Relaxed surfaces of Pt2Ge (I4/mmm)

Miller indices refer to the conventional cell with roughly a = 4.0 Å, c = 6.2 Å. A slab's termination, or an adsorbate's site, needn't be the most stable one. Unless it was free, the lattice is the bulk crystal's, which may come from another functional.

A (101) slab (3 Ge and 6 Pt atoms), relaxed in r2SCAN:
9
Lattice="3.971 0 0 -1.9855 3.732 0 0 0 22.626" pbc="T T F"
Pt 0 0.861 7.563
Ge 1.986 2.175 7.714
Pt 0 3.299 8.875
Pt 1.986 1.968 10.433
Ge 0 3.239 11.313
Pt 0 0.778 12.192
Pt 0 3.178 13.75
Ge 0 0.571 14.912
Pt 1.986 1.884 15.063

A (101) slab with O added as an adsorbate (9 Ge, 1 O and 18 Pt atoms), relaxed in r2SCAN with the first 15 atoms held:
28
Lattice="-5.9565 3.732 0 -5.9565 -3.732 0 0 0 22.626" pbc="T T F"
Pt -5.957 -2.871 6.313
Pt -7.942 0.861 6.313
Pt -3.971 0.861 6.313
Ge -7.942 -1.557 6.464
Ge -3.971 -1.557 6.464
Ge -5.957 2.175 6.464
Pt -9.928 -0.433 7.625
Pt -5.957 -0.433 7.625
Pt -1.986 -0.433 7.625
Pt -7.942 -1.764 9.183
Pt -3.971 -1.764 9.183
Pt -5.957 1.968 9.183
Ge -9.928 -0.493 10.063
Ge -5.957 -0.493 10.063
Ge -1.986 -0.493 10.063
Pt -5.92 -2.963 10.912
Pt -7.942 0.803 10.911
Pt -4.008 0.769 10.912
Pt -1.986 -0.443 12.448
Pt -9.751 -0.672 12.522
Pt -6.133 -0.672 12.522
Ge -5.869 -3.208 13.589
Pt -3.882 -1.906 13.587
Ge -4.059 0.524 13.589
Pt -6.045 1.826 13.587
Pt -7.942 -2.116 14.154
Ge -7.942 0.546 14.278
O -7.942 -0.637 15.558

A (101) slab with O added as an adsorbate (9 Ge, 1 O and 18 Pt atoms), relaxed in r2SCAN with the first 15 atoms held:
28
Lattice="-5.9565 3.732 0 -5.9565 -3.732 0 0 0 22.626" pbc="T T F"
Pt -5.957 -2.871 6.313
Pt -7.942 0.861 6.313
Pt -3.971 0.861 6.313
Ge -7.942 -1.557 6.464
Ge -3.971 -1.557 6.464
Ge -5.957 2.175 6.464
Pt -9.928 -0.433 7.625
Pt -5.957 -0.433 7.625
Pt -1.986 -0.433 7.625
Pt -7.942 -1.764 9.183
Pt -3.971 -1.764 9.183
Pt -5.957 1.968 9.183
Ge -9.928 -0.493 10.063
Ge -5.957 -0.493 10.063
Ge -1.986 -0.493 10.063
Pt -5.957 -2.944 10.936
Pt -7.943 0.827 10.916
Pt -3.97 0.827 10.916
Pt -5.957 -0.509 12.409
Pt -9.809 -0.364 12.574
Pt -2.104 -0.364 12.574
Ge -5.957 -3.134 13.469
Pt -5.957 1.88 13.599
Ge -8.229 1.114 13.732
Ge -3.684 1.114 13.732
Pt -7.754 -1.213 14.228
Pt -4.159 -1.213 14.228
O -5.957 -2.194 15.019

A (101) slab with OH added as an adsorbate (9 Ge, 1 H, 1 O and 18 Pt atoms), relaxed in r2SCAN with the first 15 atoms held:
29
Lattice="-5.9565 3.732 0 -5.9565 -3.732 0 0 0 22.626" pbc="T T F"
Pt -5.957 -2.871 6.313
Pt -7.942 0.861 6.313
Pt -3.971 0.861 6.313
Ge -7.942 -1.557 6.464
Ge -3.971 -1.557 6.464
Ge -5.957 2.175 6.464
Pt -9.928 -0.433 7.625
Pt -5.957 -0.433 7.625
Pt -1.986 -0.433 7.625
Pt -7.942 -1.764 9.183
Pt -3.971 -1.764 9.183
Pt -5.957 1.968 9.183
Ge -9.928 -0.493 10.063
Ge -5.957 -0.493 10.063
Ge -1.986 -0.493 10.063
Pt -5.956 -2.954 10.94
Pt -7.951 0.775 10.913
Pt -3.962 0.775 10.913
Pt -9.91 -0.61 12.488
Pt -2.003 -0.609 12.488
Pt -5.957 -0.5 12.48
Ge -7.964 0.564 13.62
Ge -3.95 0.565 13.618
Pt -7.792 -1.959 13.704
Pt -4.121 -1.957 13.703
Pt -5.957 1.967 13.781
Ge -5.956 -3.243 14.659
O -5.954 -3.294 16.44
H -5.944 -2.41 16.823

A (101) slab with OH added as an adsorbate (9 Ge, 1 H, 1 O and 18 Pt atoms), relaxed in r2SCAN with the first 15 atoms held:
29
Lattice="-5.9565 3.732 0 -5.9565 -3.732 0 0 0 22.626" pbc="T T F"
Pt -5.957 -2.871 6.313
Pt -7.942 0.861 6.313
Pt -3.971 0.861 6.313
Ge -7.942 -1.557 6.464
Ge -3.971 -1.557 6.464
Ge -5.957 2.175 6.464
Pt -9.928 -0.433 7.625
Pt -5.957 -0.433 7.625
Pt -1.986 -0.433 7.625
Pt -7.942 -1.764 9.183
Pt -3.971 -1.764 9.183
Pt -5.957 1.968 9.183
Ge -9.928 -0.493 10.063
Ge -5.957 -0.493 10.063
Ge -1.986 -0.493 10.063
Pt -5.993 -2.962 10.918
Pt -7.904 0.767 10.922
Pt -3.973 0.793 10.906
Pt -9.929 -0.472 12.448
Pt -5.807 -0.661 12.541
Pt -2.141 -0.664 12.534
Ge -6.047 -3.211 13.585
Ge -7.856 0.515 13.598
Pt -8.028 -1.906 13.654
Pt -5.883 1.832 13.653
Pt -3.971 -2.14 14.122
Ge -3.979 0.44 14.053
O -3.995 -0.482 15.701
H -3.122 -0.453 16.113

A (101) slab (9 Ge and 18 Pt atoms), relaxed in r2SCAN with the first 15 atoms held:
27
Lattice="-5.9565 3.732 0 -5.9565 -3.732 0 0 0 22.626" pbc="T T F"
Pt -5.957 -2.871 6.313
Pt -7.942 0.861 6.313
Pt -3.971 0.861 6.313
Ge -7.942 -1.557 6.464
Ge -3.971 -1.557 6.464
Ge -5.957 2.175 6.464
Pt -9.928 -0.433 7.625
Pt -5.957 -0.433 7.625
Pt -1.986 -0.433 7.625
Pt -7.942 -1.764 9.183
Pt -3.971 -1.764 9.183
Pt -5.957 1.968 9.183
Ge -9.928 -0.493 10.063
Ge -5.957 -0.493 10.063
Ge -1.986 -0.493 10.063
Pt -5.957 -2.959 10.94
Pt -7.943 0.774 10.944
Pt -3.97 0.774 10.944
Pt -9.931 -0.573 12.493
Pt -5.957 -0.58 12.491
Pt -1.982 -0.573 12.493
Ge -5.957 -3.193 13.695
Ge -7.942 0.541 13.673
Ge -3.971 0.541 13.673
Pt -7.942 -1.876 13.794
Pt -3.971 -1.876 13.795
Pt -5.956 1.852 13.786
